Relaxed point defects in Ca3Pt (Pnma)

Each is one defect in a periodic cell, named by the atoms that it adds and removes. Nearby atoms may have rearranged, and its site needn't be the most stable one. Unless it was free, the lattice is the bulk crystal's, which may come from another functional.

One interstitial H atom (Ca12HPt4), relaxed in r2SCAN with the lattice free:
17
Lattice="0.0016 -0.032 6.5597 7.7072 0.0177 0.0019 0.0218 9.4506 -0.0461" pbc="T T T"
Pt 2.865 2.401 0.167
Ca 7.411 7.138 0.801
Ca 5.12 4.13 0.98
Ca 5.061 0.634 1.078
Ca 1.302 4.132 2.134
Ca 1.341 0.649 2.153
Ca 3.51 7.17 2.26
Pt 6.747 2.411 2.894
H 3.78 0.024 3.191
Pt 0.929 7.043 3.48
Ca 4.164 2.301 4.109
Ca 6.368 5.338 4.243
Ca 6.36 8.822 4.219
Ca 2.61 8.837 5.285
Ca 2.557 5.341 5.398
Ca 0.262 2.336 5.575
Pt 4.811 7.085 6.199
